Relaxed point defects in PIZn2 (I-42d)

Each is one defect in a periodic cell, named by the atoms that it adds and removes. Nearby atoms may have rearranged, and its site needn't be the most stable one. Unless it was free, the lattice is the bulk crystal's, which may come from another functional.

One interstitial P atom (I12P13Zn24, charge +2, atomic moments summing to 0.6 μB), loosely relaxed in r2SCAN:
49
Lattice="2.9736 -8.9209 -5.8138 2.9736 8.9209 -5.8138 8.9209 -2.9736 5.8138" pbc="T T T"
P 5.983 -2.882 -8.723
I 8.879 0.047 -8.675
P 5.867 2.982 -8.639
Zn 7.484 -1.982 -7.254
Zn 4.506 -3.685 -7.18
Zn 4.397 1.964 -7.189
I 5.934 -5.762 -5.767
P 8.931 -2.923 -5.773
P 8.98 2.886 -5.789
P 2.93 -2.894 -5.726
I 5.861 0.001 -5.678
P 2.918 2.893 -5.705
I 6.075 5.603 -5.701
Zn 13.97 -4.406 -4.408
Zn 7.982 -4.416 -4.34
Zn 9.876 -1.495 -4.275
Zn 7.972 1.457 -4.317
Zn 3.925 -7.367 -4.232
Zn 3.953 -1.479 -4.232
Zn 3.816 4.361 -4.221
I 11.827 2.839 -2.95
P 8.934 -5.898 -2.893
I 11.953 -2.974 -2.912
P 8.886 5.976 -2.909
I 5.873 -2.948 -2.832
P 8.909 -0.009 -2.846
P 2.771 0.119 -2.751
I 5.942 2.97 -2.828
Zn 1.924 -2.064 -1.831
Zn 4.539 -5.158 -1.466
Zn 7.525 -6.916 -1.425
Zn 10.422 -4.957 -1.447
Zn 7.386 -0.944 -1.436
Zn 4.49 1.107 -1.412
Zn 7.446 5.041 -1.396
Zn 10.332 0.873 -1.307
P 2.033 -0.075 -0.608
P 11.865 -11.685 -0.086
I 8.956 -8.954 -0.008
I 8.858 -2.977 0.017
P 5.92 0.043 0.012
I 8.985 3.037 -0.001
Zn 10.964 -7.523 1.387
Zn 6.778 -4.367 1.36
Zn 6.878 1.561 1.435
Zn 10.651 -1.488 1.466
Zn 4.99 -1.393 1.511
I 8.906 0.112 2.925
Zn 7.422 -1.818 4.19

One interstitial P atom (I12P13Zn24, charge -2, atomic moments summing to 0.5 μB), loosely relaxed in r2SCAN:
49
Lattice="2.9736 -8.9209 -5.8138 2.9736 8.9209 -5.8138 8.9209 -2.9736 5.8138" pbc="T T T"
P 5.999 -3.067 -8.7
I 8.915 -0.056 -8.748
Zn 4.517 2.035 -7.422
Zn 7.503 -2.028 -7.312
Zn 4.655 -3.854 -7.051
I 5.979 -0.01 -5.887
P 3.105 2.886 -5.877
P 8.973 -2.97 -5.831
P 3.102 -2.833 -5.732
I 11.752 0.031 -5.743
I 6.219 -5.888 -5.648
Zn 3.623 -7.14 -4.868
Zn 7.989 1.503 -4.464
Zn 9.845 -1.419 -4.408
Zn 3.94 4.4 -4.41
Zn 13.882 -4.576 -4.28
Zn 8.216 -4.539 -4.347
Zn 3.928 -1.286 -4.298
P 2.98 -5.903 -3.067
I 5.944 -2.953 -2.973
P 8.882 0.038 -2.976
I 5.984 2.981 -2.958
P 9.065 -6.117 -2.933
I 11.928 -2.983 -2.931
P 2.805 0.149 -2.949
Zn 4.549 -4.951 -1.689
I 11.988 -8.998 -1.64
Zn 7.46 -6.964 -1.515
Zn 10.488 -5.151 -1.451
Zn 1.442 -1.001 -1.519
Zn 4.303 1.06 -1.528
Zn 7.494 5.084 -1.519
Zn 7.612 -0.656 -1.199
Zn 10.109 0.645 -1.117
I 8.894 -3.275 -0.244
P 5.92 -5.952 -0.144
I 2.966 -3.014 -0.1
P 5.74 0.07 -0.106
I 8.947 3.214 -0.141
P 11.864 5.753 0.041
P 8.844 -0.048 0.899
Zn 6.943 -4.496 1.305
Zn 4.922 -1.431 1.366
Zn 10.691 -1.36 1.428
Zn 10.92 -7.26 1.47
Zn 7.016 1.263 1.46
P 5.938 -2.97 2.718
I 8.917 -5.901 2.837
Zn 7.43 -2.36 4.301

One interstitial Zn atom (I12P12Zn25, charge +2), relaxed in r2SCAN:
49
Lattice="2.9736 -8.9209 -5.8138 2.9736 8.9209 -5.8138 8.9209 -2.9736 5.8138" pbc="T T T"
P 5.973 -3.034 -8.766
I 8.882 -0.008 -8.731
P 5.918 3.012 -8.698
Zn 7.409 -1.894 -7.258
Zn 4.463 1.946 -7.308
Zn 4.574 -3.917 -7.119
P 2.993 -8.893 -5.795
I 5.939 -5.957 -5.797
P 2.985 -2.967 -5.809
P 8.831 -2.975 -5.832
I 5.909 0.011 -5.827
I 11.884 -0.012 -5.83
P 2.993 3.008 -5.764
Zn 9.841 -1.468 -4.448
Zn 8.045 1.464 -4.377
Zn 4.304 4.454 -4.364
Zn 3.9 -7.38 -4.342
Zn 7.907 -4.451 -4.347
Zn 13.963 -4.349 -4.272
Zn 3.936 -1.535 -4.31
P 8.899 -5.913 -2.899
I 5.951 -2.968 -2.89
I 11.903 -2.974 -2.898
P 2.964 -0.024 -2.906
P 8.93 -0.042 -2.916
I 5.976 2.936 -2.877
I 11.88 2.974 -2.912
Zn 10.53 0.904 -1.615
Zn 7.254 5.154 -1.604
Zn 4.482 -4.997 -1.471
Zn 10.428 -5.013 -1.464
Zn 1.438 -0.942 -1.483
Zn 7.434 -6.889 -1.449
Zn 7.447 -0.968 -1.44
Zn 4.412 0.928 -1.435
P 5.947 -5.945 -0.008
I 2.991 -2.959 -0.019
I 8.934 -2.978 -0.001
P 5.931 -0.012 -0.022
I 8.913 2.956 -0.017
Zn 10.938 -7.429 1.439
Zn 10.955 -1.632 1.357
Zn 6.741 1.504 1.443
Zn 6.879 -4.471 1.454
Zn 4.987 -1.449 1.47
Zn 10.581 1.469 1.452
P 5.928 -2.969 2.889
I 8.892 0.013 2.92
Zn 7.27 -2.158 4.523

One interstitial Zn atom (I12P12Zn25, charge +1, atomic moments summing to 0.6 μB), relaxed in r2SCAN:
49
Lattice="2.9736 -8.9209 -5.8138 2.9736 8.9209 -5.8138 8.9209 -2.9736 5.8138" pbc="T T T"
P 5.974 -3.028 -8.754
I 8.896 -0.001 -8.72
Zn 4.519 1.947 -7.285
Zn 4.545 -3.931 -7.16
Zn 7.406 -1.938 -7.238
I 5.959 -5.961 -5.815
P 2.981 -2.973 -5.813
P 8.869 -2.957 -5.816
P 14.859 -2.979 -5.802
I 5.938 -0.007 -5.809
I 11.858 -0.006 -5.794
P 3.033 2.985 -5.793
Zn 3.915 -7.409 -4.381
Zn 9.852 -1.477 -4.387
Zn 8.023 1.477 -4.372
Zn 4.236 4.465 -4.381
Zn 7.948 -4.439 -4.345
Zn 13.93 -4.402 -4.295
Zn 3.931 -1.526 -4.325
P 2.974 -5.931 -2.921
P 8.902 -5.921 -2.893
I 5.953 -2.966 -2.89
I 11.917 -3.001 -2.887
P 2.962 -0.023 -2.907
P 8.931 -0.013 -2.896
I 5.957 2.953 -2.917
I 11.883 2.972 -2.91
P 8.884 5.964 -2.923
Zn 10.529 0.909 -1.568
Zn 7.429 -6.905 -1.455
Zn 4.483 -5.01 -1.48
Zn 10.429 -5.004 -1.466
Zn 1.435 -0.947 -1.484
Zn 4.442 0.944 -1.47
Zn 7.342 5.083 -1.509
Zn 7.448 -0.953 -1.431
I 8.787 3.085 -0.09
P 5.954 -5.94 -0.007
I 2.999 -2.958 -0.037
I 8.937 -2.964 0.005
P 5.934 0.01 -0.019
Zn 10.94 -7.443 1.432
Zn 10.967 -1.587 1.379
Zn 6.798 1.516 1.446
Zn 10.483 1.465 1.414
Zn 6.87 -4.455 1.463
Zn 4.991 -1.443 1.463
I 8.803 -0.079 3.018
Zn 7.324 -2.091 4.452

I in place of one P atom (I13P11Zn24, charge +2), relaxed in r2SCAN:
48
Lattice="2.9736 -8.9209 -5.8138 2.9736 8.9209 -5.8138 8.9209 -2.9736 5.8138" pbc="T T T"
P 5.966 -3.004 -8.69
I 8.963 -0.029 -8.69
P 5.939 2.993 -8.678
Zn 4.493 -3.925 -7.209
Zn 7.374 -1.979 -7.212
Zn 4.508 1.988 -7.209
I 5.965 -5.972 -5.808
P 3.001 -2.953 -5.802
P 8.891 -2.964 -5.824
I 5.979 0.02 -5.81
P 2.984 2.944 -5.802
I 5.921 5.93 -5.795
Zn 3.996 -1.454 -4.396
Zn 9.794 -1.456 -4.391
Zn 7.972 -4.407 -4.316
Zn 7.984 1.532 -4.341
Zn 3.895 4.409 -4.323
Zn 4.353 -7.232 -4.075
Zn 13.463 -4.699 -4.075
P 8.918 -5.927 -2.906
I 5.939 -2.974 -2.899
I 11.854 -2.943 -2.886
P 3.01 0.014 -2.94
P 8.913 0.021 -2.909
I 11.881 2.93 -2.93
I 5.927 2.974 -2.901
P 8.879 5.925 -2.931
Zn 10.164 -10.488 -1.744
Zn 1.72 -1.394 -1.745
Zn 7.426 -6.831 -1.454
Zn 7.429 -0.966 -1.483
Zn 4.492 0.923 -1.471
Zn 7.365 5.012 -1.489
Zn 4.48 -4.961 -1.447
Zn 10.393 -5.032 -1.418
Zn 10.425 0.877 -1.448
I 8.939 -8.889 0.015
P 5.948 -5.919 0.01
I 8.919 -2.984 0.001
P 5.963 -0.011 -0.016
I 8.896 2.977 -0.036
I 11.885 5.941 -0.001
Zn 11.028 -7.443 1.435
Zn 6.923 -4.397 1.396
Zn 10.92 -1.553 1.395
Zn 5.011 -1.519 1.387
Zn 6.833 1.519 1.425
I 8.938 0.037 2.876

I in place of one P atom (I13P11Zn24, charge +1, atomic moments summing to 0.4 μB), relaxed in r2SCAN:
48
Lattice="2.9736 -8.9209 -5.8138 2.9736 8.9209 -5.8138 8.9209 -2.9736 5.8138" pbc="T T T"
P 5.985 -3.023 -8.683
I 9.019 -0.123 -8.675
P 5.882 3.016 -8.691
Zn 4.512 -3.916 -7.198
Zn 7.423 -2.029 -7.221
Zn 4.45 2.006 -7.237
I 6.005 -5.925 -5.869
I 5.975 0.011 -5.855
I 3.005 -8.862 -5.845
P 2.995 -2.95 -5.812
P 8.917 -2.961 -5.786
P 2.963 2.942 -5.792
I 5.895 5.927 -5.803
Zn 4.008 -1.449 -4.414
Zn 7.992 -4.413 -4.294
Zn 9.798 -1.48 -4.316
Zn 7.971 1.573 -4.314
Zn 3.877 4.345 -4.265
Zn 4.438 -7.157 -4.002
Zn 13.53 -4.628 -4.043
P 3.013 0.004 -2.95
P 8.877 5.896 -2.956
P 8.918 -5.962 -2.906
I 5.932 -2.973 -2.914
I 11.799 -2.899 -2.881
P 8.894 0.041 -2.906
I 11.867 2.931 -2.944
I 5.952 2.968 -2.911
Zn 1.689 -1.363 -1.74
Zn 7.401 -6.861 -1.471
Zn 4.446 -4.975 -1.459
Zn 7.412 -0.95 -1.483
Zn 4.486 0.931 -1.478
Zn 7.393 5.028 -1.453
Zn 10.402 -5.033 -1.448
Zn 10.399 0.88 -1.427
I 8.947 -8.912 0.005
P 5.933 -5.924 -0.015
I 8.919 -2.986 -0.013
P 5.94 -0.019 -0.011
I 8.9 2.972 -0.037
Zn 10.984 -7.423 1.426
Zn 6.945 -4.426 1.383
Zn 4.985 -1.529 1.399
Zn 10.907 -1.538 1.422
Zn 6.855 1.51 1.407
I 8.928 0.038 2.866
Zn 7.203 -1.615 4.053

I in place of one Zn atom (I13P12Zn23, charge +1), loosely relaxed in r2SCAN:
48
Lattice="2.9736 -8.9209 -5.8138 2.9736 8.9209 -5.8138 8.9209 -2.9736 5.8138" pbc="T T T"
P 5.963 -2.92 -8.722
P 5.597 3.122 -8.564
I 9.376 -0.29 -8.515
Zn 7.487 -2.044 -7.264
Zn 4.577 -3.909 -7.195
Zn 4.275 1.911 -7.08
I 6.166 -5.828 -5.935
P 3.032 -2.956 -5.796
P 8.968 -2.976 -5.801
I 5.918 0.014 -5.833
I 5.904 5.909 -5.841
Zn 8.035 -4.502 -4.397
Zn 9.878 -1.477 -4.366
Zn 7.946 1.49 -4.402
Zn 13.685 -4.593 -4.337
Zn 3.88 -1.478 -4.277
Zn 3.906 4.444 -4.303
I 3.733 -7.68 -3.999
I 5.99 2.967 -2.96
P 8.99 5.828 -2.953
P 8.963 -5.958 -2.904
I 5.912 -3.013 -2.918
I 11.868 -2.969 -2.867
P 8.924 0.017 -2.945
P 2.953 0.022 -2.825
I 11.891 3.002 -2.844
Zn 7.438 -6.912 -1.514
Zn 4.446 -4.955 -1.474
Zn 7.452 -0.959 -1.504
Zn 7.43 5.006 -1.496
Zn 10.438 -5.033 -1.435
Zn 1.46 -0.919 -1.391
Zn 10.354 0.917 -1.417
Zn 4.482 0.999 -1.422
P 5.933 -5.988 -0.078
P 11.573 5.839 -0.069
I 8.928 -3.006 -0.004
P 5.981 -0.04 -0.033
I 8.863 2.923 -0.017
I 8.996 -8.904 0.073
P 11.767 0.005 0.12
Zn 10.833 -7.332 1.399
Zn 6.955 -4.524 1.36
Zn 5.132 -1.585 1.399
Zn 10.842 -1.513 1.547
Zn 6.866 1.44 1.459
I 8.9 0.001 2.993
Zn 7.328 -1.842 4.251

I in place of one Zn atom (I13P12Zn23, charge -1), relaxed in r2SCAN:
48
Lattice="2.9736 -8.9209 -5.8138 2.9736 8.9209 -5.8138 8.9209 -2.9736 5.8138" pbc="T T T"
P 5.962 -2.938 -8.637
I 9.119 -0.097 -8.614
P 5.765 3.389 -8.38
Zn 7.527 -1.977 -7.261
Zn 4.559 -3.985 -7.163
Zn 4.367 2.233 -7.057
I 6.185 -5.872 -5.884
I 5.957 0.052 -5.86
P 3.016 -2.984 -5.803
P 8.971 -2.944 -5.77
I 5.893 6.002 -5.714
Zn 13.909 -4.62 -4.414
Zn 8.063 -4.514 -4.389
Zn 3.989 -1.463 -4.402
Zn 7.992 1.453 -4.38
I 3.178 -7.454 -4.329
Zn 9.986 -1.477 -4.336
Zn 3.864 4.474 -4.28
I 5.967 2.949 -2.974
I 11.775 2.914 -2.952
P 8.814 5.871 -3.02
P 8.958 -5.977 -2.876
I 5.98 -2.986 -2.906
P 3.04 -0.021 -2.912
P 8.92 -0.032 -2.909
I 11.884 -2.98 -2.85
Zn 10.5 -5.005 -1.496
Zn 1.59 -1.088 -1.537
Zn 7.424 -0.989 -1.472
Zn 7.396 4.999 -1.469
Zn 7.498 -7.019 -1.449
Zn 4.487 0.983 -1.438
Zn 10.321 0.96 -1.406
Zn 4.553 -4.918 -1.341
P 11.738 5.524 -0.309
I 8.97 -8.937 0.023
P 6.021 -6.016 -0.017
I 8.921 -3.009 0.03
P 5.954 -0.041 -0.003
I 8.797 2.903 0.01
P 11.708 0.033 0.158
Zn 10.885 -7.301 1.52
Zn 6.915 -4.532 1.453
Zn 4.926 -1.464 1.457
Zn 6.872 1.447 1.462
Zn 10.83 -1.53 1.563
I 8.895 -0.07 3.034
Zn 7.37 -2.194 4.205

I in place of one Zn atom (I13P12Zn23, charge -3), loosely relaxed in r2SCAN:
48
Lattice="2.9736 -8.9209 -5.8138 2.9736 8.9209 -5.8138 8.9209 -2.9736 5.8138" pbc="T T T"
Zn 5.622 -1.462 -10.311
I 5.991 1.837 -9.205
P 6.003 -2.975 -8.679
I 9.08 -0.057 -8.577
Zn 4.436 -4.02 -7.413
Zn 4.487 3.052 -7.395
Zn 7.521 -2.066 -7.226
P 8.672 2.905 -5.982
I 6.008 -5.971 -5.899
I 6 -0.154 -5.852
P 8.976 -3.033 -5.772
I 11.881 0.029 -5.764
I 6.185 5.9 -5.029
Zn 3.993 -1.56 -4.527
Zn 7.957 -4.592 -4.442
Zn 7.877 1.375 -4.431
Zn 9.922 -1.569 -4.272
Zn 3.888 4.429 -4.323
I 11.218 2.92 -3.152
I 6.061 -3.054 -2.961
P 3.034 -0.154 -3.015
P 8.851 -6.047 -2.907
I 11.739 -3.099 -2.903
P 8.833 -0.07 -2.913
I 5.94 2.787 -2.849
P 8.994 5.928 -2.816
P 2.353 -3.875 -2.285
Zn 1.73 -1.688 -1.729
Zn 10.438 -5.052 -1.61
Zn 7.382 -6.977 -1.41
Zn 4.249 -4.8 -1.448
Zn 7.4 -1.073 -1.438
Zn 4.384 0.814 -1.429
Zn 10.247 0.96 -1.428
Zn 7.482 4.949 -1.404
P 0.67 -0.256 -0.26
P 11.916 -6.022 -0.154
I 8.891 -3.037 -0.005
P 5.945 -0.064 0.025
P 11.808 0.022 0.001
I 8.877 2.942 0.058
Zn 11.018 -7.485 1.354
Zn 6.425 -4.545 1.393
Zn 11.015 -1.637 1.368
Zn 6.922 1.454 1.439
Zn 5.124 -1.31 1.75
I 8.96 -0.045 2.846
Zn 7.861 -2.911 4.259

I in place of one Zn atom (I13P12Zn23, charge -2, atomic moments summing to 0.5 μB), relaxed in r2SCAN:
48
Lattice="2.9736 -8.9209 -5.8138 2.9736 8.9209 -5.8138 8.9209 -2.9736 5.8138" pbc="T T T"
I 5.986 1.787 -9.451
P 5.995 -3.016 -8.677
I 9.051 -0.013 -8.581
Zn 4.505 2.951 -7.411
Zn 4.552 -4.055 -7.28
Zn 7.498 -2.018 -7.258
P 3.236 8.299 -6.127
I 6.054 -6.025 -5.858
P 3.049 -3.034 -5.942
I 5.998 -0.078 -5.878
P 8.712 2.944 -5.935
P 8.939 -3.022 -5.791
I 11.865 0.061 -5.759
I 6.146 5.952 -5.099
Zn 4.036 -1.525 -4.502
Zn 7.974 -4.582 -4.425
Zn 14.007 -4.535 -4.368
Zn 7.893 1.402 -4.414
Zn 9.893 -1.551 -4.315
Zn 3.912 4.399 -4.321
I 11.28 2.972 -3.054
I 11.827 -3.127 -3
I 6.067 -3.018 -2.958
P 8.877 -6.023 -2.886
P 3.03 -0.172 -2.947
P 8.867 -0.062 -2.914
I 5.957 2.837 -2.85
P 2.382 -3.991 -2.326
Zn 1.835 -1.774 -1.701
Zn 10.522 -5.081 -1.626
Zn 4.45 0.837 -1.455
Zn 10.32 0.931 -1.451
Zn 7.38 -6.93 -1.408
Zn 4.315 -4.763 -1.412
Zn 7.453 -1.071 -1.428
Zn 7.514 5.045 -1.389
I 8.938 -3.06 -0.029
P 5.971 -0.072 0.01
P 11.83 -0.04 0.017
I 8.867 2.892 0.082
Zn 11.081 -7.55 1.297
Zn 6.523 -4.512 1.429
Zn 10.982 -1.684 1.399
Zn 6.851 1.459 1.444
Zn 5.064 -1.284 1.712
P 6.002 -2.924 2.965
I 8.962 -0.137 2.958
Zn 7.817 -2.397 4.188

P in place of one I atom (I11P13Zn24, charge -2), relaxed in r2SCAN:
48
Lattice="2.9736 -8.9209 -5.8138 2.9736 8.9209 -5.8138 8.9209 -2.9736 5.8138" pbc="T T T"
P 5.985 -2.917 -8.672
P 5.912 2.923 -8.665
Zn 4.427 -3.817 -7.269
Zn 7.074 -1.686 -6.961
Zn 4.807 1.714 -6.945
P 8.785 -2.908 -5.861
P 3.079 2.949 -5.857
I 5.93 -5.951 -5.815
P 5.951 0.007 -5.817
P 8.878 2.834 -5.764
P 3.036 -2.866 -5.729
Zn 4.272 -1.137 -4.661
Zn 7.655 1.121 -4.661
Zn 3.909 -7.423 -4.356
Zn 13.911 -4.471 -4.347
Zn 8.002 -4.418 -4.338
Zn 9.797 -1.533 -4.345
Zn 3.86 4.461 -4.317
P 3.026 -0.049 -2.963
P 8.887 0.031 -2.957
I 5.979 -8.896 -2.926
P 8.937 -5.945 -2.9
I 5.982 -3.016 -2.874
I 11.872 -3.003 -2.918
I 5.909 2.993 -2.895
I 11.896 2.971 -2.898
P 8.89 5.936 -2.912
Zn 7.407 -6.889 -1.476
Zn 4.528 -5.095 -1.483
Zn 7.461 -0.979 -1.48
Zn 1.52 -0.934 -1.493
Zn 10.478 0.824 -1.523
Zn 4.46 0.945 -1.487
Zn 7.284 5.083 -1.513
Zn 10.46 -5.031 -1.446
I 8.966 -8.939 0.003
I 3.007 -2.965 -0.008
I 8.901 -2.995 0.036
P 0.016 -0.017 -0.014
P 5.961 -0.005 -0.026
I 8.907 2.968 -0.029
Zn 4.989 -1.475 1.439
Zn 6.896 1.505 1.42
Zn 11.074 -7.384 1.521
Zn 6.805 -4.551 1.477
Zn 11.041 -1.459 1.459
I 8.914 -0.001 2.91
Zn 7.41 -2.047 4.373

P in place of one I atom (I11P13Zn24, charge -1, atomic moments summing to 0.6 μB), relaxed in r2SCAN:
48
Lattice="2.9736 -8.9209 -5.8138 2.9736 8.9209 -5.8138 8.9209 -2.9736 5.8138" pbc="T T T"
P 5.95 -2.925 -8.688
P 5.928 2.929 -8.668
Zn 4.426 -3.86 -7.265
Zn 7.056 -1.695 -7.022
Zn 4.826 1.714 -6.993
I 5.933 -5.963 -5.813
P 8.766 -2.887 -5.844
P 5.944 0.002 -5.775
P 8.888 2.84 -5.763
P 3.09 2.932 -5.846
P 3.033 -2.878 -5.734
Zn 7.672 1.144 -4.655
Zn 4.262 -1.171 -4.645
Zn 3.929 -7.425 -4.365
Zn 13.894 -4.464 -4.376
Zn 7.968 -4.407 -4.327
Zn 9.833 -1.531 -4.344
Zn 3.9 4.45 -4.316
P 3.019 -0.041 -2.966
I 5.956 -8.904 -2.914
P 8.935 -5.94 -2.906
I 5.971 -3.01 -2.861
I 11.881 -3.002 -2.918
P 8.895 0.017 -2.947
I 5.915 2.997 -2.891
I 11.903 2.962 -2.895
P 8.884 5.946 -2.906
Zn 7.416 -6.9 -1.477
Zn 4.532 -5.072 -1.475
Zn 7.469 -0.986 -1.459
Zn 1.532 -0.946 -1.483
Zn 10.492 0.845 -1.532
Zn 4.457 0.944 -1.486
Zn 7.274 5.093 -1.513
Zn 10.454 -5.029 -1.446
I 8.972 -8.931 0.003
I 2.999 -2.974 0
I 8.907 -2.997 0.038
P 0.02 -0.008 -0.019
P 5.96 0 -0.022
I 8.91 2.967 -0.037
Zn 4.984 -1.468 1.439
Zn 6.905 1.512 1.413
Zn 11.052 -7.379 1.522
Zn 6.803 -4.545 1.484
Zn 11.002 -1.456 1.461
I 8.926 -0.001 2.898
Zn 7.409 -2.037 4.372

P in place of one Zn atom (I12P13Zn23, charge +3), loosely relaxed in r2SCAN:
48
Lattice="2.9736 -8.9209 -5.8138 2.9736 8.9209 -5.8138 8.9209 -2.9736 5.8138" pbc="T T T"
P 5.94 0.134 -11.497
P 5.919 2.824 -8.858
P 5.935 -3.015 -8.778
I 8.63 0.136 -8.81
Zn 4.315 -3.839 -7.407
Zn 4.477 1.735 -7.268
Zn 7.256 -2.124 -7.169
P 8.904 -2.971 -5.863
I 11.822 0.007 -5.875
P 3.097 2.964 -5.895
I 5.917 -0.057 -5.764
P 8.849 3.007 -5.795
I 5.72 -6.08 -5.721
P 4.003 -7.436 -4.361
Zn 9.752 -1.446 -4.403
Zn 3.995 4.442 -4.399
Zn 3.854 -1.526 -4.299
Zn 7.933 1.521 -4.316
Zn 13.785 -4.428 -4.239
Zn 8.062 -4.311 -4.229
P 8.945 -5.92 -2.908
I 5.922 -3.011 -2.903
I 11.862 -2.985 -2.911
P 2.93 0.027 -2.898
P 8.937 0.041 -2.905
I 5.927 2.986 -2.844
P 9.016 5.919 -2.808
Zn 4.499 -4.976 -1.555
Zn 4.575 0.797 -1.554
Zn 10.438 -10.697 -1.463
Zn 10.515 0.938 -1.52
Zn 7.458 -6.686 -1.394
Zn 10.368 -4.978 -1.383
Zn 1.547 -0.961 -1.37
Zn 7.53 -0.931 -1.402
Zn 7.455 4.946 -1.434
P 11.88 -5.965 0.015
I 3.018 -2.967 -0.028
I 8.933 -2.967 0.015
P 6.006 0.014 0.012
I 9.009 3.007 -0.008
Zn 10.81 -7.508 1.298
Zn 5.266 -1.63 1.371
Zn 11.014 -1.484 1.367
Zn 6.922 -4.449 1.454
Zn 6.931 1.526 1.452
I 9.008 -5.937 2.934
I 8.94 0 2.863

P in place of one Zn atom (I12P13Zn23, charge +1), loosely relaxed in r2SCAN:
48
Lattice="2.9736 -8.9209 -5.8138 2.9736 8.9209 -5.8138 8.9209 -2.9736 5.8138" pbc="T T T"
P 5.855 2.873 -8.9
P 5.95 -2.937 -8.779
I 9.182 -0.275 -8.506
Zn 4.439 -3.849 -7.32
Zn 7.443 -2.103 -7.265
Zn 4.437 1.826 -7.303
I 5.953 -5.849 -5.902
P 3.034 2.969 -5.877
P 8.867 2.966 -5.865
P 2.969 -2.973 -5.798
P 8.913 -3.045 -5.797
I 5.925 -0.03 -5.829
I 11.886 0.008 -5.768
Zn 9.756 -1.491 -4.37
Zn 7.927 1.508 -4.377
Zn 3.941 4.499 -4.431
P 4.06 -7.433 -4.285
Zn 7.977 -4.499 -4.32
Zn 13.851 -4.34 -4.269
Zn 3.862 -1.512 -4.282
P 8.901 -5.99 -2.876
I 5.912 -3.006 -2.907
I 11.85 -2.991 -2.894
P 2.944 0.042 -2.869
P 8.908 0.037 -2.919
I 5.949 2.995 -2.916
Zn 4.455 -5.08 -1.603
Zn 7.373 -6.954 -1.479
Zn 4.51 0.961 -1.476
Zn 10.458 0.962 -1.505
Zn 10.335 -5.035 -1.384
Zn 7.453 -0.92 -1.444
Zn 7.472 4.997 -1.446
Zn 1.518 -0.798 -1.278
I 2.955 -2.963 -0.061
I 8.924 -2.967 -0.003
P 5.955 -0.005 0.009
I 9.009 3.005 0.005
P 11.83 -11.621 0.123
Zn 10.791 -7.44 1.347
Zn 6.923 -4.498 1.399
Zn 10.983 -1.466 1.422
Zn 5.076 -1.526 1.479
Zn 6.894 1.495 1.453
I 8.963 -5.906 2.927
P 6.029 -3.04 2.912
I 8.931 0.01 2.89
Zn 7.378 -1.844 4.324

P in place of one Zn atom (I12P13Zn23, charge +2, atomic moments summing to 0.6 μB), relaxed in r2SCAN:
48
Lattice="2.9736 -8.9209 -5.8138 2.9736 8.9209 -5.8138 8.9209 -2.9736 5.8138" pbc="T T T"
P 5.968 -2.972 -8.768
I 9.059 -0.149 -8.614
Zn 4.387 -3.831 -7.358
Zn 7.426 -2.065 -7.265
Zn 4.476 1.795 -7.289
P 3.071 2.97 -5.893
P 8.891 -3.043 -5.817
I 5.942 -0.038 -5.824
I 11.874 -0.004 -5.789
P 8.864 2.973 -5.84
P 2.931 -8.733 -5.727
I 5.735 -6.028 -5.725
P 3.969 -7.406 -4.372
Zn 9.733 -1.498 -4.374
Zn 7.913 1.514 -4.356
Zn 3.971 4.466 -4.413
Zn 13.832 -4.39 -4.261
Zn 3.876 -1.492 -4.317
Zn 8.012 -4.405 -4.227
P 2.921 -6.042 -3.067
P 8.911 -5.968 -2.864
I 5.915 -2.986 -2.905
I 11.86 -2.99 -2.9
P 2.946 0.041 -2.895
P 8.915 0.04 -2.92
I 5.92 2.983 -2.859
P 8.996 5.898 -2.857
Zn 4.503 -5.011 -1.59
Zn 10.387 -10.705 -1.508
Zn 7.388 -6.913 -1.456
Zn 4.561 0.84 -1.518
Zn 10.477 0.938 -1.51
Zn 10.347 -4.979 -1.39
Zn 1.536 -0.902 -1.355
Zn 7.494 -0.918 -1.417
Zn 7.467 4.958 -1.422
I 2.979 -2.973 -0.054
P 11.888 -5.931 0.005
I 8.927 -2.958 0.007
P 5.984 -0.009 0.029
I 9.009 3.004 0.004
Zn 10.802 -7.429 1.329
Zn 6.905 -4.454 1.398
Zn 11.004 -1.468 1.385
Zn 6.896 1.53 1.447
Zn 5.09 -1.52 1.494
I 8.979 -5.917 2.929
I 8.941 0.024 2.865

Zn in place of one I atom (I11P12Zn25, charge +1), relaxed in r2SCAN:
48
Lattice="2.9736 -8.9209 -5.8138 2.9736 8.9209 -5.8138 8.9209 -2.9736 5.8138" pbc="T T T"
P 5.918 -2.988 -8.719
I 8.873 -0.011 -8.669
P 5.962 2.95 -8.705
Zn 4.468 -4.007 -7.262
Zn 7.483 -2.108 -7.328
Zn 4.407 2.044 -7.315
Zn 5.494 -0.357 -6.251
I 5.959 -5.963 -5.809
P 8.91 -2.964 -5.789
I 11.893 0.001 -5.811
P 3 2.946 -5.771
I 5.946 5.936 -5.79
Zn 3.94 -7.431 -4.372
Zn 13.934 -4.465 -4.384
Zn 9.875 -1.428 -4.398
Zn 7.943 -4.457 -4.347
Zn 3.814 -1.582 -4.28
Zn 3.965 4.452 -4.343
Zn 8.166 1.656 -4.198
P 8.907 -5.943 -2.902
I 11.896 -2.982 -2.922
I 5.924 -2.942 -2.928
P 2.977 0.009 -2.903
P 8.932 -0.009 -2.877
I 5.964 2.932 -2.921
I 11.905 2.966 -2.896
P 8.912 5.949 -2.888
Zn 1.492 -0.977 -1.458
Zn 4.477 0.939 -1.45
Zn 7.446 -6.921 -1.446
Zn 4.419 -4.977 -1.41
Zn 10.398 -5.017 -1.446
Zn 7.413 -0.94 -1.443
Zn 10.436 0.938 -1.421
Zn 7.429 4.987 -1.438
P 11.897 -5.991 -0.01
P 5.967 -5.918 -0.016
I 8.926 -2.983 -0.002
P 0.02 0 -0.006
P 5.943 0.001 0.022
I 8.93 2.956 -0.003
Zn 6.905 -4.413 1.437
Zn 10.914 -7.457 1.481
Zn 5.002 -1.48 1.479
Zn 10.899 -1.509 1.456
Zn 6.89 1.503 1.458
I 8.915 -0.011 2.91
Zn 7.45 -2.035 4.358
